Relaxed structures: I-42d CuBS2(101) on P212121 ZnO2H2(001)

2 cells of CuBS2(101) on 2 of ZnO2H2(001), with [010] along [100]; the film is strained by −1.7% and −4.2% in the plane and +2.7% along its normal. The learned potential PET-MAD placed the film on the substrate, for up to three pairs of terminations. DFT then relaxed up to 6 Å on each side of the interface, with the rest of the substrate held and the rest of the film rigid, and the same atoms of each slab alone.

The interface (20 B, 20 Cu, 40 H, 40 O, 40 S and 20 Zn atoms), relaxed in r2SCAN+rVV10:
180
Lattice="4.7653 0 0 0 10.1166 0 0 0 56" pbc="T T F"
O 4.114 2.112 6.706
O 4.114 7.17 6.706
H 0.257 2.001 7.027
H 0.257 7.06 7.027
H 3.628 3.343 7.388
H 3.628 8.401 7.388
Zn 3.127 0.792 7.512
Zn 3.127 5.851 7.512
O 3.249 4.066 8.026
O 3.249 9.124 8.026
O 1.611 1.563 8.433
O 1.611 6.621 8.433
H 1.182 0.875 8.993
H 4.588 4.262 9.023
H 1.182 5.934 8.993
H 4.588 9.321 9.023
Zn 2.025 3.237 9.317
Zn 2.025 8.295 9.317
O 0.54 4.454 9.68
O 0.54 9.512 9.68
O 2.92 3.112 11.053
O 2.92 8.171 11.053
Zn 4.422 4.324 11.416
Zn 4.422 9.382 11.416
H 3.553 1.645 11.642
H 3.553 6.704 11.642
H 2.203 3.228 11.732
H 2.203 8.287 11.732
O 3.903 0.943 12.245
O 3.903 6.001 12.245
O 0.863 3.472 12.714
O 0.863 8.53 12.714
H 2.562 0.699 13.227
H 2.562 5.758 13.227
H 1.215 4.183 13.312
H 1.215 9.241 13.312
Zn 0.344 1.797 13.543
Zn 0.344 6.856 13.543
O 1.839 0.576 13.901
O 1.839 5.635 13.901
O 4.222 1.953 15.279
O 4.222 7.011 15.279
Zn 2.727 0.732 15.636
Zn 2.727 5.79 15.636
H 3.598 3.404 15.867
H 3.598 8.463 15.867
H 0.179 1.83 15.952
H 0.179 6.888 15.952
O 3.245 4.115 16.465
O 3.245 9.174 16.465
O 1.52 1.586 16.935
O 1.52 6.644 16.935
H 4.586 4.359 17.448
H 4.586 9.417 17.448
H 1.167 0.875 17.532
H 1.167 5.934 17.532
Zn 2.039 3.261 17.764
Zn 2.039 8.319 17.764
O 0.543 4.482 18.121
O 0.543 9.54 18.121
O 2.926 3.106 19.499
O 2.926 8.164 19.499
Zn 4.421 4.326 19.856
Zn 4.421 9.385 19.856
H 3.55 1.654 20.087
H 3.55 6.712 20.087
H 2.203 3.228 20.172
H 2.203 8.287 20.172
O 3.903 0.943 20.685
O 3.903 6.001 20.685
O 0.863 3.472 21.155
O 0.863 8.53 21.155
H 2.545 5.77 21.661
H 2.537 0.696 21.762
H 1.21 4.176 21.755
H 1.197 9.223 21.773
Zn 0.33 1.798 21.996
Zn 0.334 6.861 21.973
O 1.834 5.66 22.342
O 1.828 0.581 22.441
O 4.164 2.018 23.709
O 4.225 7.113 23.697
Zn 2.738 5.917 24.048
Zn 2.762 0.716 24.163
H 0.211 7.053 24.34
H 0.126 1.892 24.363
H 3.382 3.46 24.378
H 3.768 8.64 24.566
O 2.991 4.18 24.93
O 3.443 9.319 25.2
O 1.503 1.679 25.34
O 1.58 6.886 25.287
H 4.295 4.616 25.803
H 1.103 6.162 25.775
H 1.227 1.04 26.024
Zn 1.623 3.451 26.115
O 0.342 4.857 26.319
Zn 2.28 8.261 26.441
H 0.16 9.596 26.374
O 0.944 9.572 26.968
Cu 4.546 5.733 27.939
Cu 2.06 0.696 28.228
S 0.879 2.56 28.31
S 3.379 7.514 28.344
Cu 0.099 9.142 28.835
Cu 2.395 4.021 29.008
S 3.672 0.712 29.719
S 1.251 5.808 29.725
B 0.131 2.201 30.038
B 2.493 7.244 30.026
S 3.894 3.754 30.589
S 1.5 8.806 30.554
B 2.483 0.229 31.162
B 0.092 5.317 31.17
S 1.279 1.681 31.477
S 3.652 6.756 31.476
Cu 2.507 3.353 32.291
Cu 0.136 8.41 32.286
S 1.036 4.942 32.831
S 3.42 9.994 32.829
Cu 0.117 1.486 33.348
Cu 2.5 6.544 33.348
S 3.651 3.139 34.191
S 1.268 8.197 34.191
B 0.086 4.586 34.496
B 2.468 9.645 34.496
S 1.493 1.081 35.059
S 3.875 6.139 35.059
B 2.468 2.63 35.625
B 0.085 7.689 35.625
S 1.269 4.08 35.924
S 3.651 9.138 35.924
Cu 0.112 0.678 36.771
Cu 2.494 5.736 36.771
S 3.408 2.264 37.295
S 1.026 7.322 37.295
Cu 0.117 3.849 37.82
Cu 2.5 8.907 37.82
S 1.268 0.443 38.663
S 3.651 5.501 38.663
B 2.468 1.89 38.967
B 0.086 6.949 38.967
S 1.493 3.443 39.531
S 3.875 8.501 39.531
B 2.468 4.993 40.097
B 0.085 10.051 40.097
S 3.651 1.384 40.396
S 1.269 6.442 40.396
Cu 0.112 3.04 41.243
Cu 2.494 8.098 41.243
S 3.408 4.626 41.767
S 1.026 9.684 41.767
Cu 2.5 1.153 42.291
Cu 0.117 6.211 42.291
S 1.268 2.805 43.135
S 3.651 7.864 43.135
B 2.468 4.253 43.439
B 0.086 9.311 43.439
S 3.875 0.747 44.003
S 1.493 5.805 44.003
B 0.088 2.312 44.563
B 2.471 7.37 44.563
S 3.658 3.76 44.857
S 1.275 8.818 44.857
Cu 2.46 0.381 45.722
Cu 0.077 5.439 45.722
S 1.014 1.996 46.234
S 3.397 7.054 46.234
Cu 2.575 3.506 46.791
Cu 0.192 8.565 46.791
S 3.716 0.119 47.55
S 1.334 5.177 47.55
B 0.083 1.673 47.928
B 2.466 6.732 47.928
B 4.581 4.816 48.474
B 2.198 9.874 48.474
S 3.849 3.141 48.636
S 1.466 8.2 48.636
S 1.29 1.123 49.288
S 3.673 6.181 49.288

The strained slab of I-42d CuBS2(101) alone (20 B, 20 Cu and 40 S atoms), relaxed in r2SCAN+rVV10:
80
Lattice="4.7653 0 0 0 10.1166 0 0 0 34.56" pbc="T T F"
S 0.678 2.655 6.729
S 3.061 7.714 6.73
Cu 2.388 1.463 6.855
Cu 0.006 6.522 6.855
Cu 2.334 3.917 7.596
Cu 4.717 8.976 7.596
S 3.736 0.727 8.303
S 1.354 5.785 8.303
B 0.164 2.232 8.545
B 2.547 7.29 8.545
S 3.91 3.765 9.145
S 1.527 8.823 9.145
B 2.494 0.263 9.722
B 0.112 5.322 9.722
S 1.313 1.724 10.008
S 3.696 6.782 10.008
Cu 2.534 3.379 10.858
Cu 0.151 8.438 10.858
S 1.068 4.975 11.38
S 3.451 10.034 11.38
Cu 0.157 1.521 11.897
Cu 2.539 6.58 11.897
S 3.691 3.174 12.741
S 1.308 8.232 12.741
B 0.126 4.622 13.045
B 2.508 9.68 13.045
S 1.532 1.116 13.609
S 3.915 6.174 13.609
B 2.508 2.666 14.175
B 0.125 7.724 14.175
S 1.308 4.115 14.474
S 3.691 9.173 14.474
Cu 0.151 0.713 15.321
Cu 2.534 5.771 15.321
S 3.448 2.299 15.845
S 1.065 7.357 15.845
Cu 0.157 3.884 16.369
Cu 2.539 8.942 16.369
S 1.308 0.478 17.213
S 3.691 5.536 17.213
B 2.508 1.926 17.517
B 0.126 6.984 17.517
S 1.532 3.478 18.081
S 3.915 8.536 18.081
B 2.508 5.028 18.647
B 0.125 10.086 18.647
S 3.691 1.419 18.946
S 1.308 6.478 18.946
Cu 0.151 3.075 19.792
Cu 2.534 8.133 19.792
S 3.448 4.661 20.316
S 1.065 9.719 20.316
Cu 2.539 1.188 20.841
Cu 0.157 6.246 20.841
S 1.308 2.84 21.684
S 3.691 7.899 21.684
B 2.508 4.288 21.989
B 0.126 9.346 21.989
S 3.915 0.782 22.553
S 1.532 5.84 22.553
B 0.128 2.347 23.113
B 2.51 7.405 23.113
S 3.697 3.795 23.407
S 1.315 8.853 23.407
Cu 2.499 0.416 24.272
Cu 0.117 5.474 24.272
S 1.054 2.031 24.783
S 3.437 7.089 24.783
Cu 2.615 3.542 25.341
Cu 0.232 8.6 25.341
S 3.756 0.154 26.099
S 1.374 5.212 26.099
B 0.123 1.709 26.477
B 2.506 6.767 26.477
B 4.621 4.851 27.023
B 2.238 9.909 27.023
S 3.889 3.176 27.186
S 1.506 8.235 27.186
S 1.33 1.158 27.838
S 3.713 6.216 27.838

The interface (20 B, 20 Cu, 40 H, 40 O, 40 S and 20 Zn atoms), relaxed in r2SCAN+rVV10:
180
Lattice="4.7653 0 0 0 10.1166 0 0 0 56" pbc="T T F"
O 4.114 2.112 6.748
O 4.114 7.17 6.748
H 0.257 2.001 7.07
H 0.257 7.06 7.07
H 3.628 3.343 7.43
H 3.628 8.401 7.43
Zn 3.127 0.792 7.554
Zn 3.127 5.851 7.554
O 3.249 4.066 8.068
O 3.249 9.124 8.068
O 1.611 1.563 8.476
O 1.611 6.621 8.476
H 1.182 0.875 9.036
H 1.182 5.934 9.036
H 4.588 4.262 9.066
H 4.588 9.321 9.066
Zn 2.025 3.237 9.359
Zn 2.025 8.295 9.359
O 0.54 4.454 9.723
O 0.54 9.512 9.723
O 2.92 3.112 11.096
O 2.92 8.171 11.096
Zn 4.422 4.324 11.459
Zn 4.422 9.382 11.459
H 3.553 1.645 11.684
H 3.553 6.704 11.684
H 2.203 3.228 11.774
H 2.203 8.287 11.774
O 3.903 0.943 12.287
O 3.903 6.001 12.287
O 0.863 3.472 12.757
O 0.863 8.53 12.757
H 2.562 0.699 13.27
H 2.562 5.758 13.27
H 1.215 4.183 13.355
H 1.215 9.241 13.355
Zn 0.344 1.797 13.586
Zn 0.344 6.856 13.586
O 1.839 0.576 13.943
O 1.839 5.635 13.943
O 4.222 1.953 15.321
O 4.222 7.011 15.321
Zn 2.727 0.732 15.678
Zn 2.727 5.79 15.678
H 3.598 3.404 15.909
H 3.598 8.463 15.909
H 0.179 1.83 15.994
H 0.179 6.888 15.994
O 3.245 4.115 16.507
O 3.245 9.174 16.507
O 1.52 1.586 16.977
O 1.52 6.644 16.977
H 4.586 4.359 17.49
H 4.586 9.417 17.49
H 1.167 0.875 17.575
H 1.167 5.934 17.575
Zn 2.039 3.261 17.806
Zn 2.039 8.319 17.806
O 0.543 4.482 18.163
O 0.543 9.54 18.163
O 2.926 3.106 19.541
O 2.926 8.164 19.541
Zn 4.421 4.326 19.898
Zn 4.421 9.385 19.898
H 3.55 1.654 20.13
H 3.55 6.712 20.13
H 2.203 3.228 20.214
H 2.203 8.287 20.214
O 3.903 0.943 20.727
O 3.903 6.001 20.727
O 0.863 3.472 21.197
O 0.863 8.53 21.197
H 2.536 5.791 21.7
H 2.542 0.693 21.792
H 1.207 4.18 21.796
H 1.2 9.229 21.808
Zn 0.335 1.8 22.034
Zn 0.316 6.867 22.026
O 1.818 5.677 22.373
O 1.829 0.572 22.467
O 4.177 1.972 23.749
O 4.21 7.059 23.765
Zn 2.687 5.868 24.108
Zn 2.751 0.707 24.189
H 0.11 1.765 24.414
H 3.337 3.411 24.379
H 0.181 6.969 24.414
H 3.851 8.639 24.495
O 2.841 4.098 24.875
O 3.567 9.313 25.159
O 1.447 1.542 25.399
O 1.59 6.842 25.417
H 4.168 4.673 25.881
H 1.058 6.122 25.908
Zn 1.393 3.416 25.973
H 1.339 0.979 26.18
O 0.257 4.85 26.316
Zn 2.558 8.157 26.393
H 0.328 9.393 26.363
O 1.044 9.393 27.05
S 4.019 7.68 28.113
S 1.779 2.683 28.279
B 0.429 9.22 28.368
S 4.184 0.697 28.827
S 1.843 5.759 28.854
B 2.625 4.118 29.037
B 0.414 2.137 29.526
B 2.805 7.274 29.535
S 1.616 8.75 29.814
S 4.135 3.728 29.922
Cu 2.905 0.27 30.614
Cu 0.533 5.423 30.665
S 1.388 1.825 31.197
S 3.767 6.948 31.193
Cu 2.836 3.452 31.697
Cu 0.473 8.544 31.702
S 4.006 0.073 32.548
S 1.644 5.134 32.562
B 0.447 1.515 32.856
B 2.838 6.592 32.857
S 4.236 3.084 33.42
S 1.853 8.142 33.42
B 0.446 4.633 33.986
B 2.829 9.692 33.986
S 1.629 1.025 34.284
S 4.012 6.083 34.284
Cu 2.855 2.681 35.131
Cu 0.472 7.739 35.131
S 1.386 4.266 35.655
S 3.769 9.325 35.655
Cu 0.478 0.793 36.18
Cu 2.86 5.852 36.18
S 4.011 2.446 37.023
S 1.629 7.504 37.023
B 0.446 3.893 37.328
B 2.829 8.952 37.328
S 1.853 0.388 37.892
S 4.236 5.446 37.892
B 2.829 1.938 38.457
B 0.446 6.996 38.457
S 1.629 3.387 38.756
S 4.012 8.445 38.756
Cu 2.855 5.043 39.603
Cu 0.472 10.101 39.603
S 3.769 1.571 40.127
S 1.386 6.629 40.127
Cu 0.478 3.156 40.652
Cu 2.86 8.214 40.652
S 4.011 4.809 41.495
S 1.629 9.867 41.495
B 2.829 1.198 41.799
B 0.446 6.256 41.799
S 1.853 2.75 42.363
S 4.236 7.808 42.363
B 2.829 4.3 42.929
B 0.446 9.358 42.929
S 4.012 0.691 43.228
S 1.629 5.75 43.228
Cu 0.472 2.347 44.075
Cu 2.855 7.405 44.075
S 3.767 3.954 44.595
S 1.385 9.013 44.595
Cu 2.853 0.489 45.109
Cu 0.47 5.548 45.109
S 1.639 2.149 45.974
S 4.021 7.207 45.974
B 2.817 3.614 46.257
B 0.434 8.672 46.257
S 4.227 0.116 46.827
S 1.844 5.175 46.827
B 0.472 1.652 47.435
B 2.854 6.71 47.435
S 4.057 3.162 47.663
S 1.675 8.22 47.663
Cu 0.24 5.034 48.356
Cu 2.623 10.092 48.356
Cu 2.724 2.412 49.122
Cu 0.341 7.47 49.122
S 0.999 1.228 49.248
S 3.381 6.287 49.248

The strained slab of I-42d CuBS2(101) alone (20 B, 20 Cu and 40 S atoms), relaxed in r2SCAN+rVV10:
80
Lattice="4.7653 0 0 0 10.1166 0 0 0 34.56" pbc="T T F"
S 1.64 2.758 6.73
S 4.022 7.816 6.73
S 4.21 0.724 7.386
S 1.827 5.782 7.386
B 2.558 4.105 7.55
B 0.175 9.164 7.55
B 0.442 2.188 8.088
B 2.825 7.246 8.088
S 4.068 3.73 8.479
S 1.685 8.788 8.479
Cu 2.923 0.337 9.21
Cu 0.54 5.396 9.21
S 1.382 1.867 9.774
S 3.765 6.925 9.773
Cu 2.836 3.476 10.301
Cu 0.454 8.534 10.301
S 4.016 0.094 11.142
S 1.634 5.153 11.142
B 0.458 1.538 11.442
B 2.841 6.596 11.442
S 4.241 3.099 12.009
S 1.858 8.158 12.009
B 0.451 4.649 12.575
B 2.834 9.708 12.575
S 1.634 1.041 12.874
S 4.016 6.099 12.874
Cu 2.86 2.697 13.721
Cu 0.477 7.755 13.721
S 1.391 4.282 14.245
S 3.774 9.341 14.245
Cu 0.482 0.809 14.77
Cu 2.865 5.868 14.77
S 4.016 2.462 15.613
S 1.633 7.52 15.613
B 0.451 3.909 15.917
B 2.834 8.968 15.917
S 1.858 0.403 16.481
S 4.241 5.462 16.481
B 2.834 1.953 17.047
B 0.451 7.012 17.047
S 1.634 3.403 17.346
S 4.016 8.461 17.346
Cu 0.477 0.001 18.193
Cu 2.86 5.059 18.193
S 3.774 1.586 18.717
S 1.391 6.645 18.717
Cu 0.482 3.172 19.241
Cu 2.865 8.23 19.241
S 4.016 4.824 20.085
S 1.633 9.883 20.085
B 2.834 1.214 20.389
B 0.451 6.272 20.389
S 1.858 2.766 20.953
S 4.241 7.824 20.953
B 2.834 4.316 21.519
B 0.451 9.374 21.519
S 4.016 0.707 21.818
S 1.634 5.765 21.818
Cu 0.477 2.363 22.665
Cu 2.86 7.421 22.665
S 3.772 3.97 23.185
S 1.389 9.029 23.185
Cu 2.857 0.505 23.698
Cu 0.475 5.564 23.698
S 1.643 2.165 24.564
S 4.026 7.223 24.564
B 2.822 3.63 24.847
B 0.439 8.688 24.847
S 4.232 0.132 25.417
S 1.849 5.191 25.417
B 0.476 1.668 26.024
B 2.859 6.726 26.024
S 4.062 3.178 26.253
S 1.679 8.236 26.253
Cu 0.245 5.05 26.946
Cu 2.627 10.108 26.946
Cu 2.728 2.428 27.711
Cu 0.346 7.486 27.711
S 1.003 1.244 27.838
S 3.386 6.303 27.838
